Relaxed surfaces of SnVO2 (R-3m)

Miller indices refer to the conventional cell with roughly a = 3.1 Å, c = 20.2 Å. A slab's termination, or an adsorbate's site, needn't be the most stable one. Unless it was free, the lattice is the bulk crystal's, which may come from another functional.

A (01-12) slab (12 O, 6 Sn and 6 V atoms), relaxed in r2SCAN:
24
Lattice="3.0178 0 0 0 6.8322 0 0 0 28.8622" pbc="T T F"
O 1.509 3.703 7.473
Sn 1.509 6.251 7.647
V 0 2.797 8.096
O 1.509 1.432 8.57
O 0 3.192 10.012
Sn 0 5.508 10.361
V 1.509 1.975 10.568
O 0 0.786 11.136
O 1.509 2.553 12.545
V 0 1.356 13.14
Sn 1.509 4.79 13.071
O 1.509 0.164 13.715
O 0 1.902 15.144
V 1.509 0.71 15.72
Sn 0 4.108 15.794
O 0 6.346 16.315
O 1.509 1.28 17.724
V 0 0.091 18.292
Sn 1.509 3.389 18.503
O 1.509 5.706 18.848
O 0 0.635 20.289
V 1.509 6.102 20.763
Sn 0 2.647 21.216
O 0 5.196 21.387

A (0001) slab (16 O, 8 Sn and 8 V atoms), relaxed in r2SCAN:
32
Lattice="3.0178 0 0 0 10.842 0 0 0 27.7863" pbc="T T F"
Sn 0 10.765 7.428
Sn 1.509 2.8 7.46
O 0 10.816 9.55
O 1.509 2.669 9.572
O 0 5.364 9.691
O 1.509 8.126 9.68
V 1.509 6.247 10.529
V 0 8.925 10.531
V 1.509 0.849 10.617
V 0 3.616 10.625
O 0 1.736 11.608
O 1.509 4.405 11.65
O 0 7.141 11.605
O 1.509 9.897 11.587
Sn 0 7.133 13.846
Sn 0 1.718 13.93
Sn 1.509 4.43 13.941
Sn 1.509 9.845 13.857
O 0 7.158 16.137
O 0 1.666 16.2
O 1.509 4.422 16.182
O 1.509 9.826 16.179
V 1.509 7.947 17.162
V 0 10.714 17.169
V 1.509 2.638 17.255
V 0 5.316 17.258
O 0 3.437 18.107
O 1.509 6.199 18.096
O 1.509 0.747 18.237
O 0 8.894 18.215
Sn 0 8.763 20.326
Sn 1.509 0.799 20.358

A (01-18) slab (12 O, 6 Sn and 6 V atoms), relaxed in r2SCAN:
24
Lattice="3.0178 0 0 0 9.73 0 0 0 24.0675" pbc="T T F"
Sn 0 2.503 7.321
O 1.509 5.627 7.471
V 0 6.887 7.703
O 1.509 8.153 7.691
Sn 1.509 0.185 8.996
O 0 3.617 9.1
V 1.509 4.981 9.324
O 0 6.286 9.584
O 1.509 1.709 10.957
V 0 2.989 11.117
Sn 0 8.042 11.14
O 1.509 4.338 11.26
O 0 9.575 12.805
V 1.509 1.195 12.948
Sn 1.509 5.874 12.925
O 0 2.475 13.108
O 1.509 7.628 14.482
V 0 8.933 14.743
O 1.509 0.567 14.966
Sn 0 4.001 15.069
O 0 5.762 16.375
V 1.509 7.028 16.362
O 0 8.287 16.596
Sn 1.509 1.683 16.743

A (1 2 -3 14) slab (28 O, 14 Sn and 14 V atoms), relaxed in r2SCAN:
56
Lattice="8.1589 0 0 0.2291 8.1095 0 0 0 25.7929" pbc="T T F"
Sn 5.465 1.616 7.417
O 0.273 6.965 7.411
O 1.992 4.041 8.003
V 0.809 5.444 8.037
Sn 5.133 6.754 8.129
O 7.539 4.3 8.191
V 0.495 2.739 8.662
O 1.411 1.04 8.802
O 6.984 1.534 8.862
Sn 4.104 3.94 8.892
V 8.331 7.923 9.155
O 6.599 6.733 9.641
Sn 3.388 0.926 9.716
O 1.07 6.114 9.73
V 7.52 4.99 10.122
O 0.28 3.227 10.465
O 5.868 3.836 10.584
Sn 3.152 6.199 10.798
V 6.827 2.104 10.872
O 7.848 0.359 11.075
O 5.305 0.921 11.401
Sn 2.547 3.234 11.619
V 6.509 7.321 11.646
O 7.516 5.612 11.982
O 4.926 6.177 12.14
Sn 1.655 0.387 12.465
V 5.87 4.415 12.477
O 6.82 2.698 12.851
O 4.248 3.221 12.942
V 5.198 1.504 13.316
Sn 1.25 5.531 13.326
O 6.37 7.852 13.654
O 3.551 0.307 13.811
V 4.787 6.707 14.147
Sn 0.361 2.684 14.174
O 5.762 4.999 14.392
O 3.219 5.559 14.718
V 4.24 3.815 14.922
Sn 8.144 7.829 14.995
O 5.2 2.083 15.208
O 2.629 2.692 15.328
V 3.549 0.927 15.669
Sn 7.679 4.992 16.077
O 2.067 7.913 16.062
O 4.697 7.295 16.153
V 2.965 6.104 16.638
Sn 6.963 1.979 16.9
O 4.083 4.385 16.932
O 1.497 4.877 16.991
V 2.414 3.179 17.131
O 3.528 1.618 17.601
Sn 6.164 7.274 17.664
V 2.099 0.475 17.755
O 0.916 1.877 17.79
Sn 5.603 4.302 18.376
O 2.863 7.063 18.382

A (01-15) slab (20 O, 10 Sn and 10 V atoms), relaxed in r2SCAN:
40
Lattice="6.2044 0 0 -1.7692 7.9648 0 0 0 25.5067" pbc="T T F"
Sn -0.108 6.66 7.261
O 1.549 2.959 8.376
O 4.638 2.961 8.398
O 1.693 0.368 8.55
O 4.797 0.443 8.648
V 0.037 1.752 8.679
V 3.178 1.755 8.688
Sn 1.651 5.006 9.017
Sn 4.574 4.976 9.188
V 4.809 0.162 10.529
O 0.181 1.527 10.526
O 3.205 1.509 10.535
V 1.709 0.17 10.618
O 1.463 6.827 10.738
O 4.607 6.861 10.773
Sn -0.059 3.776 11.512
Sn 2.992 3.638 11.779
O 4.777 0.152 12.56
O 1.694 0.146 12.653
V 1.514 6.796 12.74
V 4.62 6.811 12.766
O 0.004 5.497 12.853
O 3.126 5.491 12.946
Sn 4.911 2.004 13.727
Sn 1.757 1.866 13.994
O 1.526 6.746 14.733
O 4.671 6.781 14.768
V -0.011 5.472 14.888
O 1.517 4.115 14.98
O 4.697 4.133 14.971
V 3.093 5.481 14.977
Sn 3.327 0.666 16.319
Sn 0.046 0.636 16.489
V 1.66 3.89 16.827
V 4.724 3.887 16.817
O 3.106 5.199 16.858
O 0.005 5.275 16.956
O 0.148 2.683 17.13
O 3.264 2.681 17.109
Sn 0.035 6.947 18.244

A (1 1 -2 12) slab (20 O, 10 Sn and 10 V atoms, net moment 0.2 μB), relaxed in r2SCAN:
40
Lattice="5.421 0 0 1.7161 8.9534 0 0 0 25.9552" pbc="T T F"
O 2.2 0.925 7.438
Sn 4.381 6.263 7.858
V 0.787 1.019 8.359
O 6.988 8.438 8.453
O 4.797 2.114 8.601
Sn 1.671 5.236 8.914
V 3.514 0.419 9.061
O 4.319 7.538 9.52
O 1.695 1.1 9.957
Sn 4.44 3.884 9.977
V 2.49 8.267 10.269
O 1.619 6.476 10.602
O 4.384 0.088 10.921
Sn 1.711 3.031 11.216
V 5.22 7.28 11.322
O 4.308 5.528 11.699
O 3.372 8.002 12.03
Sn 4.424 1.742 12.399
V 2.608 6.267 12.449
O 1.677 4.557 12.882
O 6.185 7.036 13.078
Sn 1.725 0.903 13.549
V 5.264 5.325 13.512
O 4.491 3.596 13.934
O 3.561 6.072 14.263
V 2.645 4.325 14.63
Sn 6.153 8.567 14.722
O 1.782 2.557 15.057
O 6.248 5.12 15.364
V 5.371 3.336 15.692
O 4.43 1.561 15.998
Sn 3.426 7.713 15.958
O 3.538 4.061 16.444
V 2.609 2.234 16.908
Sn 6.196 6.382 17.038
O 1.317 0.522 17.361
O 0.876 3.144 17.513
V 5.336 1.613 17.598
Sn 3.486 5.368 18.084
O 3.899 1.713 18.496

A (01-15) slab (20 O, 10 Sn and 10 V atoms), relaxed in r2SCAN with the first 16 atoms held:
40
Lattice="6.2044 0 0 -1.7692 7.9648 0 0 0 24.5895" pbc="T T F"
O 1.514 3.116 10.386
O 4.616 3.116 10.386
V 0.016 1.778 10.564
V 3.118 1.778 10.564
O 1.62 0.44 10.742
O 4.722 0.44 10.742
Sn 1.499 5.026 11.659
Sn 4.602 5.026 11.659
O 0.046 1.647 12.576
O 3.148 1.647 12.576
V 1.65 0.309 12.753
V 4.752 0.309 12.753
O 1.485 6.935 12.931
O 4.587 6.935 12.931
Sn 0.032 3.556 13.848
Sn 3.134 3.556 13.848
Sn -0.04 0.451 7.007
Sn 3.062 0.451 7.007
O -0.194 4.524 8.199
O 2.908 4.524 8.199
O -0.046 1.962 8.471
O 3.056 1.962 8.471
V 1.425 3.36 8.514
V 4.528 3.36 8.514
Sn -0.208 6.52 9.124
Sn 2.894 6.52 9.124
O 1.698 0.296 14.718
O 4.8 0.296 14.717
O -0.094 5.606 14.916
O 3.008 5.606 14.916
V 1.434 6.988 14.921
V 4.536 6.988 14.922
Sn 1.682 2.237 16.41
Sn 4.784 2.237 16.41
V 0.052 5.474 16.785
V 3.155 5.474 16.785
O 1.515 6.758 16.796
O 4.617 6.758 16.796
O 1.666 4.283 17.115
O 4.768 4.283 17.116

A (10-10) slab (24 O, 12 Sn and 12 V atoms), relaxed in r2SCAN:
48
Lattice="3.0178 0 0 0 19.8414 0 0 0 26.3044" pbc="T T F"
Sn 0 19.577 7.045
O 0 17.538 7.506
O 1.509 4.111 8.403
V 1.509 16.664 8.425
Sn 0 13.215 8.819
V 0 3.527 9.22
O 0 15.549 9.172
O 0 10.956 9.289
Sn 1.509 0.165 9.961
O 1.509 2.341 10.122
V 1.509 10.159 10.15
O 1.509 17.62 10.137
Sn 0 6.761 10.6
O 0 8.999 10.916
O 0 4.395 10.975
V 0 16.598 10.959
Sn 1.509 13.351 11.703
V 1.509 3.36 11.845
O 1.509 15.576 11.809
O 1.509 11.034 11.902
O 0 2.348 12.728
V 0 9.979 12.726
O 0 17.641 12.735
Sn 0 0.091 12.861
Sn 1.509 6.683 13.438
O 1.509 4.427 13.571
O 1.509 8.974 13.569
V 1.509 16.636 13.577
O 0 15.581 14.401
V 0 3.414 14.454
O 0 11.04 14.494
Sn 0 13.265 14.6
O 1.509 2.38 15.324
V 1.509 10.018 15.345
O 1.509 17.616 15.387
Sn 1.509 0.014 15.699
O 0 4.433 16.178
O 0 8.996 16.166
V 0 16.456 16.154
Sn 0 6.609 16.338
O 1.509 15.66 17.015
V 1.509 3.247 17.079
O 1.509 11.066 17.133
Sn 1.509 13.401 17.484
O 0 2.663 17.896
V 0 9.95 17.879
O 1.509 9.074 18.796
Sn 1.509 7.035 19.254

A (02-21) slab (32 O, 16 Sn and 16 V atoms, net moment 1 μB), relaxed in r2SCAN with the first 26 atoms held:
64
Lattice="6.2044 0 0 -1.7377 13.2617 0 0 0 25.398" pbc="T T F"
V -0.286 10.283 10.727
V 2.817 10.283 10.727
O -0.181 2.674 11.225
O 2.922 2.674 11.225
Sn 2.936 0.385 11.384
Sn 6.038 0.385 11.384
O 1.212 11.357 11.544
O 4.315 11.357 11.544
V 1.317 3.748 12.042
V 4.419 3.748 12.042
O -0.316 9.401 12.54
O 2.787 9.401 12.54
Sn -0.301 7.112 12.699
Sn 2.801 7.112 12.699
O -0.287 4.823 12.858
O 2.815 4.823 12.858
V 1.182 10.475 13.356
V 4.285 10.475 13.356
O 1.287 2.866 13.854
O 4.389 2.866 13.854
Sn 1.301 0.577 14.014
Sn 4.404 0.577 14.014
O -0.422 11.55 14.173
O 2.68 11.55 14.173
V -0.317 3.941 14.671
V 2.785 3.941 14.671
Sn -0.111 7.146 6.924
Sn 2.991 7.143 6.928
O -0.139 9.158 7.416
O 2.963 9.157 7.417
V 1.36 10.017 8.341
V 4.461 10.018 8.341
Sn 1.422 0.317 8.569
Sn 4.525 0.324 8.561
O 1.408 2.582 8.667
O 4.512 2.573 8.673
O -0.283 11.19 8.979
O 2.819 11.187 8.981
V -0.146 3.434 9.444
V 2.955 3.433 9.444
Sn 1.389 6.78 9.848
Sn 4.491 6.782 9.849
O 1.238 9.174 10.017
O 4.341 9.174 10.017
O 1.382 4.617 10.221
O 4.484 4.616 10.217
O 1.131 9.591 15.133
O 4.233 9.589 15.125
O 4.292 5.022 15.423
O 1.184 5.006 15.49
Sn 4.286 7.338 15.526
Sn 1.184 7.386 15.536
V -0.449 10.758 15.934
V 2.678 10.757 15.936
O -0.362 2.925 16.329
O 2.769 2.96 16.355
O 1.107 11.633 16.678
O 4.208 11.599 16.699
Sn 2.833 0.627 16.83
Sn 5.939 0.721 16.811
V 4.297 4.102 17.152
V 1.226 4.242 17.234
O -0.272 4.75 17.973
O 2.691 4.824 17.969
